Relaxed structures: Pm-3m Sr3SnO(100) on Pm-3m PrHg(100)

5 cells of Sr3SnO(100) on 9 of PrHg(100), with [02-1] along [010]; the film is strained by +0.0% and +0.0% in the plane and +0.1% along its normal. The learned potential PET-MAD placed the film on the substrate, for up to three pairs of terminations. DFT then relaxed up to 6 Å on each side of the interface, with the rest of the substrate held and the rest of the film rigid, and the same atoms of each slab alone.

The interface (36 Hg, 15 O, 36 Pr, 15 Sn and 45 Sr atoms), relaxed in r2SCAN+rVV10:
147
Lattice="11.4754 0 0 0 11.4754 0 0 0 43.2" pbc="T T F"
Hg 1.92 1.903 6.943
Hg 5.745 1.903 6.943
Hg 9.57 1.903 6.943
Hg 1.92 5.728 6.943
Hg 5.745 5.728 6.943
Hg 9.57 5.728 6.943
Hg 1.92 9.554 6.943
Hg 5.745 9.554 6.943
Hg 9.57 9.554 6.943
Pr 0.006 3.817 8.756
Pr 3.831 3.817 8.756
Pr 7.657 3.817 8.756
Pr 0.006 7.643 8.756
Pr 3.831 7.643 8.756
Pr 7.657 7.643 8.756
Pr 0.006 11.468 8.756
Pr 3.831 11.468 8.756
Pr 7.657 11.468 8.756
Hg 1.922 1.915 10.732
Hg 5.747 1.915 10.732
Hg 9.572 1.915 10.732
Hg 1.922 5.74 10.732
Hg 5.747 5.74 10.732
Hg 9.572 5.74 10.732
Hg 1.922 9.566 10.732
Hg 5.747 9.566 10.732
Hg 9.572 9.566 10.732
Pr 0 0 12.739
Pr 3.825 0 12.739
Pr 7.65 0 12.739
Pr 0 3.825 12.739
Pr 3.825 3.825 12.739
Pr 7.65 3.825 12.739
Pr 0 7.65 12.739
Pr 3.825 7.65 12.739
Pr 7.65 7.65 12.739
Hg 1.913 1.913 14.651
Hg 5.738 1.913 14.651
Hg 9.563 1.913 14.651
Hg 1.913 5.738 14.651
Hg 5.738 5.738 14.651
Hg 9.563 5.738 14.651
Hg 1.913 9.563 14.651
Hg 5.738 9.563 14.651
Hg 9.563 9.563 14.651
Pr 3.893 0.108 16.479
Pr 7.484 3.794 16.518
Pr 0.154 3.862 16.521
Pr 3.758 7.508 16.492
Pr 7.499 7.608 16.629
Pr 0.156 0.058 16.657
Pr 7.847 0.027 16.811
Pr 3.798 3.812 16.775
Pr 11.283 7.641 16.773
Hg 5.574 9.552 18.135
Hg 2.08 9.553 18.15
Hg 9.681 2.227 18.287
Hg 9.428 5.462 18.253
Hg 5.616 1.819 18.546
Hg 1.987 5.849 18.564
Hg 9.549 9.535 18.679
Hg 6.119 5.313 19.027
Hg 1.425 2.356 19.079
Pr 3.338 0.162 20.235
Pr 4.275 7.538 20.27
Pr 10.847 0.305 20.398
Pr 8.196 7.317 20.39
Pr 7.714 2.957 20.613
Pr 3.77 3.855 20.598
Pr 11.324 4.733 20.634
Pr 0.854 8.348 20.649
Pr 6.7 10.766 20.67
Sn 5.04 1.577 23.01
Sn 2.498 6.108 23.02
Sr 1.424 2.451 23.149
Sr 6.111 5.21 23.159
Sr 8.599 0.316 23.331
Sn 9.501 3.85 23.294
Sr 10.405 7.39 23.332
Sn 7.096 8.519 23.313
Sr 3.752 9.589 23.266
Sn 0.418 10.628 23.334
Sr 7.183 2.701 25.718
Sr 3.761 3.84 25.685
Sr 0.34 4.979 25.709
O 8.381 0.403 25.833
O 1.485 2.667 25.758
O 6.04 5.011 25.76
O 10.619 7.281 25.834
Sr 1.463 8.402 25.793
O 3.763 9.579 25.826
Sr 6.063 10.75 25.784
Sr 2.623 0.384 25.864
Sr 10.665 1.574 25.891
Sr 8.336 6.109 25.889
Sr 4.899 7.295 25.852
Sr 9.499 9.579 25.948
Sr 8.352 0.398 28.371
Sn 4.91 1.546 28.371
Sr 1.467 2.693 28.371
Sn 9.5 3.841 28.371
Sr 6.057 4.988 28.371
Sn 2.615 6.136 28.371
Sr 10.647 7.283 28.371
Sn 7.205 8.431 28.371
Sr 3.762 9.578 28.371
Sn 0.32 10.726 28.371
Sr 2.615 0.398 30.94
O 8.352 0.398 30.94
Sr 10.647 1.546 30.94
O 1.467 2.693 30.94
Sr 7.205 2.693 30.94
Sr 3.762 3.841 30.94
Sr 0.32 4.988 30.94
O 6.057 4.988 30.94
Sr 8.352 6.136 30.94
Sr 4.91 7.283 30.94
O 10.647 7.283 30.94
Sr 1.467 8.431 30.94
O 3.762 9.578 30.94
Sr 9.5 9.578 30.94
Sr 6.057 10.726 30.94
Sr 8.352 0.395 33.516
Sr 1.467 2.69 33.516
Sr 6.057 4.985 33.516
Sr 10.647 7.28 33.516
Sr 3.762 9.575 33.516
Sn 4.913 1.543 33.617
Sn 9.504 3.838 33.617
Sn 2.618 6.133 33.617
Sn 7.208 8.428 33.617
Sn 0.323 10.724 33.617
O 8.353 0.39 35.947
O 1.468 2.685 35.947
O 6.058 4.98 35.947
O 10.648 7.275 35.947
O 3.763 9.57 35.947
Sr 2.608 0.391 36.12
Sr 10.645 1.537 36.114
Sr 7.198 2.686 36.12
Sr 3.759 3.832 36.114
Sr 0.313 4.981 36.12
Sr 8.35 6.127 36.114
Sr 4.903 7.276 36.12
Sr 1.464 8.422 36.114
Sr 9.493 9.571 36.12
Sr 6.054 10.717 36.114

The strained slab of Pm-3m Sr3SnO(100) alone (15 O, 15 Sn and 45 Sr atoms), relaxed in r2SCAN+rVV10:
75
Lattice="11.4754 0 0 0 11.4754 0 0 0 26.88" pbc="T T F"
Sr 8.338 0.392 6.926
Sr 1.451 2.687 6.929
Sr 6.042 4.98 6.934
Sr 10.63 7.276 6.928
Sr 3.749 9.572 6.937
Sn 4.897 1.538 7.337
Sn 9.486 3.833 7.336
Sn 2.6 6.128 7.337
Sn 7.192 8.424 7.337
Sn 0.305 10.719 7.336
Sr 2.599 0.392 9.646
Sr 10.634 1.538 9.645
Sr 7.192 2.687 9.646
Sr 3.747 3.833 9.646
Sr 0.304 4.983 9.646
Sr 8.338 6.13 9.645
Sr 4.896 7.277 9.645
Sr 1.453 8.424 9.644
Sr 9.486 9.573 9.646
Sr 6.045 10.721 9.646
O 8.338 0.392 9.668
O 1.453 2.686 9.666
O 6.043 4.982 9.663
O 10.633 7.277 9.667
O 3.747 9.572 9.661
Sr 8.338 0.393 12.238
Sn 4.896 1.54 12.238
Sr 1.453 2.688 12.238
Sn 9.486 3.835 12.238
Sr 6.043 4.983 12.238
Sn 2.6 6.13 12.238
Sr 10.633 7.278 12.238
Sn 7.191 8.425 12.238
Sr 3.748 9.573 12.238
Sn 0.305 10.721 12.238
Sr 2.6 0.393 14.807
O 8.338 0.393 14.807
Sr 10.633 1.54 14.807
O 1.453 2.688 14.807
Sr 7.191 2.688 14.807
Sr 3.748 3.835 14.807
Sr 0.305 4.983 14.807
O 6.043 4.983 14.807
Sr 8.338 6.13 14.807
Sr 4.896 7.278 14.807
O 10.633 7.278 14.807
Sr 1.453 8.425 14.807
O 3.748 9.573 14.807
Sr 9.486 9.573 14.807
Sr 6.043 10.721 14.807
Sr 8.338 0.39 17.383
Sr 1.453 2.685 17.383
Sr 6.043 4.98 17.383
Sr 10.633 7.275 17.383
Sr 3.748 9.57 17.383
Sn 4.899 1.538 17.483
Sn 9.489 3.833 17.483
Sn 2.604 6.128 17.483
Sn 7.194 8.423 17.483
Sn 0.309 10.718 17.483
O 8.339 0.385 19.813
O 1.453 2.68 19.813
O 6.044 4.975 19.813
O 10.634 7.27 19.813
O 3.748 9.565 19.813
Sr 2.594 0.386 19.986
Sr 10.63 1.532 19.98
Sr 7.184 2.681 19.986
Sr 3.745 3.827 19.98
Sr 0.299 4.976 19.986
Sr 8.335 6.122 19.98
Sr 4.889 7.271 19.986
Sr 1.45 8.417 19.98
Sr 9.479 9.566 19.986
Sr 6.04 10.712 19.98

The interface (36 Hg, 15 O, 36 Pr, 15 Sn and 45 Sr atoms), relaxed in r2SCAN+rVV10:
147
Lattice="11.4754 0 0 0 11.4754 0 0 0 43.2" pbc="T T F"
Pr 0.007 3.818 7.233
Pr 3.832 3.818 7.233
Pr 7.657 3.818 7.233
Pr 0.007 7.643 7.233
Pr 3.832 7.643 7.233
Pr 7.657 7.643 7.233
Pr 0.007 11.468 7.233
Pr 3.832 11.468 7.233
Pr 7.657 11.468 7.233
Hg 1.919 1.908 9.007
Hg 5.745 1.908 9.007
Hg 9.57 1.908 9.007
Hg 1.919 5.733 9.007
Hg 5.745 5.733 9.007
Hg 9.57 5.733 9.007
Hg 1.919 9.559 9.007
Hg 5.745 9.559 9.007
Hg 9.57 9.559 9.007
Pr 0.001 3.823 11.127
Pr 3.826 3.823 11.127
Pr 7.651 3.823 11.127
Pr 0.001 7.648 11.127
Pr 3.826 7.648 11.127
Pr 7.651 7.648 11.127
Pr 0.001 11.473 11.127
Pr 3.826 11.473 11.127
Pr 7.651 11.473 11.127
Hg 1.913 1.913 13.064
Hg 5.738 1.913 13.064
Hg 9.563 1.913 13.064
Hg 1.913 5.738 13.064
Hg 5.738 5.738 13.064
Hg 9.563 5.738 13.064
Hg 1.913 9.563 13.064
Hg 5.738 9.563 13.064
Hg 9.563 9.563 13.064
Pr 0 0 14.977
Pr 3.825 0 14.977
Pr 7.65 0 14.977
Pr 0 3.825 14.977
Pr 3.825 3.825 14.977
Pr 7.65 3.825 14.977
Pr 0 7.65 14.977
Pr 3.825 7.65 14.977
Pr 7.65 7.65 14.977
Hg 1.917 1.88 16.814
Hg 9.594 1.915 16.813
Hg 5.738 5.737 16.755
Hg 1.88 9.557 16.816
Hg 9.559 9.594 16.815
Hg 5.667 2.131 16.966
Hg 9.343 5.666 16.966
Hg 2.131 5.807 16.967
Hg 5.807 9.343 16.966
Pr 7.642 0.104 18.577
Pr 0.102 3.829 18.576
Pr 11.368 7.637 18.576
Pr 3.834 11.37 18.576
Pr 3.563 3.595 19.146
Pr 7.873 3.566 19.143
Pr 3.594 7.908 19.148
Pr 7.905 7.875 19.145
Pr 0.001 11.47 19.182
Hg 5.734 5.736 19.632
Hg 5.708 1.706 20.587
Hg 9.765 5.705 20.587
Hg 1.703 5.761 20.588
Hg 5.765 9.769 20.587
Hg 2.224 1.287 20.996
Hg 10.176 2.219 20.992
Hg 1.286 9.243 20.998
Hg 9.249 10.177 20.995
Sr 5.732 5.729 22.68
Sr 7.836 1.062 22.876
Sr 1.064 3.627 22.874
Sr 10.397 7.833 22.877
Sr 3.63 10.396 22.875
Sn 11.47 11.469 22.924
Sn 4.429 2.36 23.124
Sn 9.101 4.428 23.122
Sn 2.362 7.033 23.125
Sn 7.035 9.099 23.124
O 8.005 1.12 25.502
Sr 2.273 1.169 25.475
Sr 10.293 2.271 25.476
Sr 6.82 3.433 25.493
O 1.121 3.457 25.502
Sr 3.435 4.641 25.493
O 5.732 5.73 25.542
Sr 8.028 6.818 25.494
Sr 4.643 8.026 25.494
O 10.342 8.003 25.502
Sr 1.171 9.189 25.476
O 3.459 10.34 25.502
Sr 9.191 10.291 25.477
Sr 11.469 5.73 25.596
Sr 5.732 11.467 25.596
Sr 8.027 1.139 28.057
Sn 4.584 2.287 28.057
Sr 1.141 3.434 28.057
Sn 9.174 4.582 28.057
Sr 5.732 5.73 28.057
Sn 2.289 6.877 28.057
Sr 10.322 8.025 28.057
Sn 6.879 9.172 28.057
Sr 3.437 10.32 28.057
Sn 11.469 11.467 28.057
Sr 2.289 1.139 30.626
O 8.027 1.139 30.626
Sr 10.322 2.287 30.626
O 1.141 3.434 30.626
Sr 6.879 3.434 30.626
Sr 3.437 4.582 30.626
O 5.732 5.73 30.626
Sr 11.469 5.73 30.626
Sr 8.027 6.877 30.626
Sr 4.584 8.025 30.626
O 10.322 8.025 30.626
Sr 1.141 9.172 30.626
O 3.437 10.32 30.626
Sr 9.174 10.32 30.626
Sr 5.732 11.467 30.626
Sr 8.026 1.136 33.202
Sr 1.141 3.431 33.202
Sr 5.731 5.726 33.202
Sr 10.322 8.021 33.202
Sr 3.436 10.316 33.202
Sn 4.588 2.285 33.302
Sn 9.178 4.58 33.302
Sn 2.293 6.875 33.302
Sn 6.883 9.17 33.302
Sn 11.473 11.465 33.302
O 8.027 1.132 35.633
O 1.142 3.427 35.633
O 5.732 5.722 35.633
O 10.322 8.017 35.633
O 3.437 10.312 35.633
Sr 2.282 1.133 35.806
Sr 10.319 2.278 35.8
Sr 6.873 3.428 35.806
Sr 3.434 4.574 35.8
Sr 11.463 5.723 35.806
Sr 8.024 6.869 35.8
Sr 4.577 8.018 35.806
Sr 1.139 9.164 35.8
Sr 9.168 10.313 35.806
Sr 5.729 11.459 35.8

The interface (36 Hg, 15 O, 36 Pr, 15 Sn and 45 Sr atoms), relaxed in r2SCAN+rVV10:
147
Lattice="11.4754 0 0 0 11.4754 0 0 0 43.2" pbc="T T F"
Pr 0.007 3.818 6.874
Pr 3.832 3.818 6.874
Pr 7.657 3.818 6.874
Pr 0.007 7.643 6.874
Pr 3.832 7.643 6.874
Pr 7.657 7.643 6.874
Pr 0.007 11.468 6.874
Pr 3.832 11.468 6.874
Pr 7.657 11.468 6.874
Hg 1.919 1.908 8.649
Hg 5.745 1.908 8.649
Hg 9.57 1.908 8.649
Hg 1.919 5.733 8.649
Hg 5.745 5.733 8.649
Hg 9.57 5.733 8.649
Hg 1.919 9.559 8.649
Hg 5.745 9.559 8.649
Hg 9.57 9.559 8.649
Pr 0.001 3.823 10.768
Pr 3.826 3.823 10.768
Pr 7.651 3.823 10.768
Pr 0.001 7.648 10.768
Pr 3.826 7.648 10.768
Pr 7.651 7.648 10.768
Pr 0.001 11.473 10.768
Pr 3.826 11.473 10.768
Pr 7.651 11.473 10.768
Hg 1.913 1.913 12.706
Hg 5.738 1.913 12.706
Hg 9.563 1.913 12.706
Hg 1.913 5.738 12.706
Hg 5.738 5.738 12.706
Hg 9.563 5.738 12.706
Hg 1.913 9.563 12.706
Hg 5.738 9.563 12.706
Hg 9.563 9.563 12.706
Pr 0 0 14.618
Pr 3.825 0 14.618
Pr 7.65 0 14.618
Pr 0 3.825 14.618
Pr 3.825 3.825 14.618
Pr 7.65 3.825 14.618
Pr 0 7.65 14.618
Pr 3.825 7.65 14.618
Pr 7.65 7.65 14.618
Hg 5.69 1.873 16.537
Hg 5.749 5.748 16.465
Hg 1.889 5.803 16.522
Hg 1.902 1.847 16.592
Hg 9.602 1.902 16.617
Hg 9.577 5.683 16.56
Hg 1.85 9.568 16.606
Hg 5.812 9.576 16.565
Hg 9.562 9.605 16.627
Pr 3.798 3.926 18.43
Pr 7.517 3.788 18.459
Pr 0.075 3.896 18.524
Pr 7.661 7.534 18.49
Pr 3.908 7.644 18.456
Pr 3.886 11.429 18.526
Pr 7.568 0.042 18.604
Pr 11.464 7.565 18.573
Pr 11.472 0.004 18.683
Hg 9.52 2.049 20.138
Hg 9.504 9.503 20.147
Hg 2.011 1.971 20.166
Hg 1.973 9.511 20.175
Hg 5.467 1.988 20.316
Hg 9.469 5.5 20.255
Hg 5.907 9.406 20.293
Hg 5.707 5.679 20.378
Hg 2.046 5.944 20.366
Sr 7.038 3.238 22.915
Sr 3.456 4.191 22.879
Sr 7.984 6.782 22.936
Sr 4.43 7.784 22.901
Sr 11.445 5.433 23.016
Sr 5.723 11.274 23.033
Sr 2.288 0.762 23.129
Sr 10.408 2.012 23.193
O 5.729 5.49 23.211
Sr 1.004 8.853 23.151
Sr 9.119 10.153 23.229
O 1.151 3.154 23.34
O 3.405 10.043 23.34
O 8.026 0.917 23.365
O 10.27 7.777 23.361
Sn 4.575 2.033 25.64
Sn 9.163 4.332 25.641
Sr 5.702 5.478 25.598
Sn 2.269 6.608 25.642
Sn 6.847 8.924 25.647
Sr 7.95 0.959 25.711
Sr 1.204 3.221 25.691
Sr 10.257 7.7 25.707
Sr 3.461 10.007 25.691
Sn 11.456 11.202 25.669
Sr 2.272 0.883 28.251
O 8.01 0.883 28.251
Sr 10.305 2.03 28.251
O 1.125 3.178 28.251
Sr 6.862 3.178 28.251
Sr 3.42 4.325 28.251
O 5.715 5.473 28.251
Sr 11.453 5.473 28.251
Sr 8.01 6.62 28.251
Sr 4.567 7.768 28.251
O 10.305 7.768 28.251
Sr 1.125 8.915 28.251
O 3.42 10.063 28.251
Sr 9.157 10.063 28.251
Sr 5.715 11.21 28.251
Sr 8.01 0.883 30.82
Sn 4.567 2.03 30.82
Sr 1.125 3.178 30.82
Sn 9.157 4.325 30.82
Sr 5.715 5.473 30.82
Sn 2.272 6.62 30.82
Sr 10.305 7.768 30.82
Sn 6.862 8.915 30.82
Sr 3.42 10.063 30.82
Sn 11.453 11.21 30.82
Sr 2.272 0.883 33.419
Sr 10.303 2.028 33.419
Sr 6.862 3.178 33.419
Sr 3.418 4.324 33.419
Sr 11.453 5.473 33.419
Sr 8.008 6.619 33.419
Sr 4.567 7.769 33.419
Sr 1.123 8.914 33.419
Sr 9.157 10.064 33.419
Sr 5.713 11.209 33.419
O 8.009 0.879 33.452
O 1.124 3.174 33.452
O 5.714 5.469 33.452
O 10.304 7.764 33.452
O 3.419 10.059 33.452
Sn 4.568 2.026 35.804
Sn 9.159 4.321 35.804
Sn 2.273 6.616 35.804
Sn 6.863 8.911 35.804
Sn 11.454 11.206 35.804
Sr 8.006 0.881 36.158
Sr 1.121 3.176 36.158
Sr 5.711 5.471 36.158
Sr 10.301 7.766 36.158
Sr 3.416 10.061 36.158

The strained slab of Pm-3m Sr3SnO(100) alone (15 O, 15 Sn and 45 Sr atoms), relaxed in r2SCAN+rVV10:
75
Lattice="11.4754 0 0 0 11.4754 0 0 0 26.88" pbc="T T F"
Sr 2.269 0.874 6.898
Sr 10.303 2.02 6.901
Sr 6.859 3.169 6.898
Sr 3.418 4.315 6.901
Sr 11.45 5.464 6.898
Sr 8.008 6.611 6.901
Sr 4.564 7.759 6.898
Sr 1.123 8.906 6.901
Sr 9.154 10.054 6.898
Sr 5.713 11.201 6.901
O 8.009 0.871 7.074
O 1.123 3.167 7.074
O 5.714 5.462 7.074
O 10.304 7.757 7.074
O 3.419 10.052 7.074
Sn 4.566 2.021 9.446
Sn 9.156 4.316 9.446
Sn 2.271 6.612 9.446
Sn 6.861 8.907 9.446
Sn 11.451 11.202 9.446
Sr 8.009 0.874 9.505
Sr 1.123 3.169 9.505
Sr 5.714 5.465 9.505
Sr 10.304 7.76 9.505
Sr 3.419 10.055 9.505
Sr 2.271 0.876 12.077
O 8.009 0.876 12.077
Sr 10.304 2.023 12.077
O 1.124 3.171 12.077
Sr 6.862 3.171 12.077
Sr 3.419 4.318 12.077
O 5.714 5.466 12.077
Sr 11.452 5.466 12.077
Sr 8.009 6.613 12.077
Sr 4.566 7.761 12.077
O 10.304 7.761 12.077
Sr 1.124 8.909 12.077
O 3.419 10.056 12.077
Sr 9.157 10.056 12.077
Sr 5.714 11.204 12.077
Sr 8.009 0.876 14.646
Sn 4.566 2.023 14.646
Sr 1.124 3.171 14.646
Sn 9.157 4.318 14.646
Sr 5.714 5.466 14.646
Sn 2.271 6.613 14.646
Sr 10.304 7.761 14.646
Sn 6.862 8.909 14.646
Sr 3.419 10.056 14.646
Sn 11.452 11.204 14.646
Sr 2.271 0.876 17.245
Sr 10.303 2.022 17.244
Sr 6.862 3.172 17.245
Sr 3.417 4.317 17.244
Sr 11.452 5.467 17.245
Sr 8.008 6.612 17.244
Sr 4.566 7.762 17.245
Sr 1.122 8.907 17.244
Sr 9.157 10.057 17.245
Sr 5.713 11.202 17.244
O 8.008 0.872 17.277
O 1.123 3.167 17.277
O 5.713 5.462 17.277
O 10.303 7.757 17.277
O 3.418 10.052 17.277
Sn 4.567 2.019 19.629
Sn 9.158 4.314 19.629
Sn 2.272 6.609 19.629
Sn 6.863 8.904 19.629
Sn 11.453 11.199 19.629
Sr 8.005 0.874 19.983
Sr 1.12 3.169 19.983
Sr 5.71 5.464 19.983
Sr 10.301 7.759 19.983
Sr 3.415 10.054 19.983
